Relaxed structures from a DFT study of the reaction C2F3O2* + H* → CF3COOH at a full inhibitor layer of CF3COOH (bound by CF3COOH + OH* → C2O2F3* + H2O; 4.2 per nm²) on amorphous HfO2 with 6.7 OH per nm²

They can include metastable forms and reference structures, such as a clean host or a free molecule. Learned potentials proposed many of the starting structures, and made any amorphous part.

A slab (C10F15H9Hf28O68), relaxed in r2SCAN+rVV10 with the first 49 atoms held:
130
Lattice="11.0452 0 0 -0.3012 10.8186 0 0 0 30" pbc="T T F"
H 3.936 6.808 6
O 4.147 7.473 6.655
H 0.503 1.544 7.021
H 2.618 3.776 7.005
O 1.034 0.885 7.479
O 1.971 3.436 7.627
H 6.892 8.544 7.691
O 1.544 9.102 7.87
O 9.528 8.735 8.066
Hf 3.057 7.979 8.209
H 4.377 10.627 8.22
O 2.018 6.307 8.3
O 4.565 9.685 8.312
O 6.901 8.257 8.61
Hf -0.088 9.996 8.559
O 10.165 4.413 8.75
Hf 2.333 1.742 8.914
O 4.261 1.958 8.916
Hf 1.026 4.792 8.981
H 6.879 6.044 8.958
O 9.872 0.572 9.287
O 6.962 5.309 9.578
O 7.571 2.533 9.751
Hf 8.725 8.243 9.782
O 1.72 0.124 9.932
Hf 5.617 9.168 10.042
O 1.548 3.061 10.13
Hf 8.717 4.309 10.109
O 3.958 7.954 10.117
Hf 5.618 2.347 10.356
O 9.403 6.454 10.389
O 10.53 9.066 10.431
O 5.564 0.263 10.567
Hf 8.797 1.012 10.78
O 7.66 9.826 10.836
O 0.983 5.385 10.872
O 5.046 4.194 10.951
O 6.887 7.56 10.973
O 9.74 2.813 11.216
Hf 6.206 5.764 11.69
O 1.466 8.172 11.661
Hf 0.733 10.249 11.7
Hf -0.152 6.857 11.828
Hf 0.517 3.438 11.92
O 7.726 4.499 11.956
O 4.279 2.079 12.061
O 6.846 1.814 12.203
Hf 3.387 7.977 12.179
O 5.192 9.052 12.168
O 10.003 0.195 12.228
O 1.042 1.491 12.357
O 4.172 6.132 12.354
O 10.265 5.052 12.567
O 2.834 10.173 12.584
Hf 5.19 0.313 12.689
Hf 4.018 3.965 12.761
O 9.375 8.11 12.778
Hf 7.351 8.711 12.788
O 2.07 4.104 13.229
O 6.784 6.856 13.455
Hf 7.453 3.164 13.57
O 5.783 4.37 13.569
O 6.654 10.454 13.642
O 0.428 9.904 13.688
O 0.394 6.847 13.912
Hf 10.769 1.06 13.991
O -0.042 3.143 14.051
O 8.823 1.739 14.166
O 2.89 8.071 14.222
Hf 10.301 5.118 14.542
O 4.365 0.256 14.649
Hf 10.092 8.606 14.72
Hf 2.25 10.021 14.654
O 3.847 3.099 14.757
O 8.335 4.705 14.761
O 7.882 8.648 14.908
O 1.688 1.157 15.044
O 6.455 1.985 15.02
H 5.757 4.969 14.971
Hf 1.809 3.209 15.114
Hf 7.921 0.294 15.293
Hf 7.543 6.605 15.314
O 9.562 10.506 15.252
Hf 1.744 6.918 15.515
O 9.55 6.786 15.589
O 0.876 4.956 15.741
O 3.389 5.84 15.825
O 0.82 8.7 15.808
O 5.96 5.39 15.884
Hf 4.72 1.755 15.956
O 10.717 2.186 16.372
O 3.099 9.443 16.68
O 6.262 0.196 16.877
O 8.552 1.836 16.896
C 9.683 2.36 17.039
O 2.956 3.212 17.007
Hf 4.381 4.926 17.146
O 5.5 3.13 17.406
H 6.466 3.174 17.384
O 7.251 7.158 17.403
O 7.862 10.085 17.425
O 3.634 0.674 17.536
F 9.373 4.617 17.649
C 3.109 10.261 17.62
O 1.451 6.812 17.708
H 2.565 2.886 17.828
C 6.788 10.578 17.758
C 9.767 3.423 18.161
C 6.666 6.714 18.408
O 5.585 6.075 18.461
F -0.027 3.571 18.608
C 1.915 6.139 18.638
O 2.995 5.485 18.664
F 1.401 9.527 19.043
C 2.727 9.704 19.01
F 8.975 3.143 19.192
F 3.32 8.518 19.212
C 6.427 10.703 19.247
F 5.958 0.945 19.474
F 5.745 9.595 19.607
F 10.85 6.28 19.729
F 8.234 7.912 19.746
C 7.366 6.909 19.778
C 1.105 6.117 19.962
F 3.068 10.525 19.997
F 7.516 10.79 19.995
F 8.028 5.772 20.054
F 1.284 4.965 20.612
F 6.482 7.123 20.748
F 1.519 7.111 20.759

A slab (C8F12H8Hf28O66), relaxed in r2SCAN+rVV10 with the first 49 atoms held:
122
Lattice="11.0452 0 0 -0.3012 10.8186 0 0 0 30" pbc="T T F"
H 3.936 6.808 6
O 4.147 7.473 6.655
H 0.503 1.544 7.021
H 2.618 3.776 7.005
O 1.034 0.885 7.479
O 1.971 3.436 7.627
H 6.892 8.544 7.691
O 1.544 9.102 7.87
O 9.528 8.735 8.066
Hf 3.057 7.979 8.209
H 4.377 10.627 8.22
O 2.018 6.307 8.3
O 4.565 9.685 8.312
O 6.901 8.257 8.61
Hf -0.088 9.996 8.559
O 10.165 4.413 8.75
Hf 2.333 1.742 8.914
O 4.261 1.958 8.916
Hf 1.026 4.792 8.981
H 6.879 6.044 8.958
O 9.872 0.572 9.287
O 6.962 5.309 9.578
O 7.571 2.533 9.751
Hf 8.725 8.243 9.782
O 1.72 0.124 9.932
Hf 5.617 9.168 10.042
O 1.548 3.061 10.13
Hf 8.717 4.309 10.109
O 3.958 7.954 10.117
Hf 5.618 2.347 10.356
O 9.403 6.454 10.389
O 10.53 9.066 10.431
O 5.564 0.263 10.567
Hf 8.797 1.012 10.78
O 7.66 9.826 10.836
O 0.983 5.385 10.872
O 5.046 4.194 10.951
O 6.887 7.56 10.973
O 9.74 2.813 11.216
Hf 6.206 5.764 11.69
O 1.466 8.172 11.661
Hf 0.733 10.249 11.7
Hf -0.152 6.857 11.828
Hf 0.517 3.438 11.92
O 7.726 4.499 11.956
O 4.279 2.079 12.061
O 6.846 1.814 12.203
Hf 3.387 7.977 12.179
O 5.192 9.052 12.168
O 9.956 0.179 12.256
O 0.988 1.472 12.331
O 4.206 6.121 12.357
O 10.285 5.055 12.6
O 2.797 10.161 12.566
Hf 5.201 0.312 12.694
Hf 4.063 3.961 12.819
O 9.405 8.082 12.81
Hf 7.385 8.731 12.752
O 2.121 3.98 13.157
O 6.776 6.864 13.38
Hf 7.421 3.099 13.631
O 6.698 10.438 13.592
O 0.422 9.883 13.694
O 5.77 4.383 13.91
O 0.439 6.817 13.914
Hf 10.764 1.066 14.005
O -0.01 3.15 14.081
O 8.818 1.741 14.215
O 3.01 8.099 14.253
O 4.383 0.14 14.588
Hf 10.329 5.09 14.588
O 3.951 2.896 14.728
Hf 2.208 10.045 14.679
O 8.351 4.658 14.769
Hf 10.143 8.578 14.751
O 7.901 8.628 14.885
O 1.661 1.186 14.962
O 6.431 1.801 14.985
Hf 1.888 3.233 15.099
O 3.316 5.409 15.078
Hf 7.575 6.575 15.161
Hf 7.921 0.219 15.297
O 9.585 10.47 15.27
Hf 1.884 6.836 15.391
O 9.572 6.775 15.618
O 0.894 4.942 15.802
O 0.949 8.636 15.801
Hf 4.854 4.671 15.997
Hf 4.694 1.493 16.061
O 6.129 6.105 16.334
O 10.63 2.108 16.386
O 5.853 10.679 16.738
O 2.848 10.617 16.762
O 8.489 1.654 16.945
O 3.094 2.971 16.865
C 9.608 2.226 17.075
H 6.671 2.965 17.129
O 5.712 3.086 17.086
O 7.734 9.761 17.365
O 2.41 6.855 17.465
C 6.533 9.93 17.536
F 9.393 4.499 17.64
H 2.869 3.004 17.801
O 4.006 5.336 17.89
C 3.258 0.175 17.97
C 9.675 3.291 18.198
C 3.08 6.103 18.209
O 4.125 0.993 18.302
F 4.575 8.817 18.294
F 10.893 3.372 18.736
C 5.803 9.209 18.69
F 1.546 9.253 18.76
F 1.142 0.485 18.882
C 1.92 10.503 18.994
F 6.479 8.136 19.07
F 8.79 3.079 19.167
C 2.735 6.124 19.718
F 5.665 10.03 19.731
F 1.535 6.646 19.943
F 2.754 4.877 20.205
F 2.391 10.598 20.233
F 3.65 6.849 20.376
